Relaxed structures: Ge0.875Sn0.125/Si0.8125Ge0.1875 on Si0.375Ge0.625(001)

Each layer is strained to the substrate's lattice, and an alloy is one quasirandom cell.

A superlattice of the two layers (Ge52Si39Sn5), relaxed in r2SCAN:
96
Lattice="7.8743 0 0 0 7.8743 0 0 0 33.921" pbc="T T T"
Ge 7.871 3.966 0.728
Ge 3.943 3.939 0.751
Ge 7.87 7.838 0.75
Ge 3.946 7.865 0.77
Ge 5.921 3.949 2.201
Ge 1.957 3.969 2.152
Ge 1.959 7.837 2.194
Ge 5.921 7.853 2.218
Ge 1.888 1.99 3.524
Ge 5.993 1.968 3.617
Ge 1.985 5.875 3.658
Ge 5.896 5.896 3.691
Ge 0.052 1.99 5.088
Sn 3.893 1.984 5.105
Ge 0.022 5.881 5.091
Ge 3.92 5.871 5.155
Ge 0.103 7.864 6.482
Ge 0.028 3.946 6.579
Ge 3.814 7.795 6.612
Ge 3.923 3.994 6.707
Sn 5.935 0.051 8.023
Ge 5.951 3.915 8.044
Ge 1.936 3.97 8.124
Ge 1.917 7.832 8.11
Ge 1.889 1.963 9.509
Ge 6.005 2.065 9.583
Ge 1.945 5.903 9.637
Sn 5.902 5.84 9.732
Ge 0.029 1.991 11.088
Sn 3.927 1.986 11.093
Ge 0.104 5.894 11.196
Ge 3.812 5.891 11.219
Ge 0.026 0.011 12.561
Ge 0.045 3.934 12.596
Ge 3.894 3.992 12.712
Ge 3.913 7.82 12.677
Ge 5.943 3.973 14.046
Ge 5.944 7.841 14.03
Ge 1.931 0.001 14.087
Ge 1.93 3.942 14.121
Ge 5.993 1.962 15.423
Ge 1.88 1.967 15.501
Ge 5.934 5.915 15.541
Ge 1.941 5.912 15.55
Sn 3.957 1.967 16.992
Ge 7.854 1.967 16.992
Ge 0.002 5.913 17.016
Ge 3.935 5.913 16.975
Si 0.021 0.002 18.393
Si 7.847 3.941 18.386
Si 3.964 4.038 18.45
Si 3.912 7.779 18.459
Ge 1.955 3.955 19.776
Si 5.919 3.984 19.764
Ge 5.919 7.83 19.768
Si 1.955 7.858 19.782
Si 1.974 1.946 21.131
Ge 5.899 1.997 21.133
Si 1.947 5.929 21.162
Si 5.927 5.881 21.163
Si 0.025 1.969 22.484
Si 3.911 1.969 22.501
Si 3.94 5.905 22.474
Si 7.872 5.905 22.502
Si 7.872 0.002 23.82
Si 0.005 3.935 23.82
Si 3.933 3.944 23.826
Si 3.941 7.867 23.826
Si 1.963 3.962 25.147
Si 1.963 7.849 25.148
Si 5.913 0.002 25.164
Si 5.913 3.934 25.164
Ge 1.945 1.973 26.501
Si 5.93 1.964 26.503
Si 1.942 5.901 26.495
Si 5.932 5.908 26.497
Ge 3.964 1.968 27.888
Si 7.85 1.968 27.884
Si 0.004 5.904 27.857
Ge 3.933 5.904 27.858
Si 3.961 3.942 29.248
Si 7.851 3.943 29.208
Si 0.026 7.867 29.204
Si 3.912 7.868 29.244
Si 1.963 0 30.588
Ge 1.963 3.932 30.593
Si 5.912 3.962 30.574
Ge 5.912 7.845 30.565
Si 1.972 5.929 31.95
Si 5.904 5.884 31.944
Si 1.963 1.939 31.966
Ge 5.914 1.988 31.958
Si 0.022 1.96 33.323
Si 3.918 1.96 33.309
Si 3.944 5.907 33.285
Si 7.87 5.908 33.254
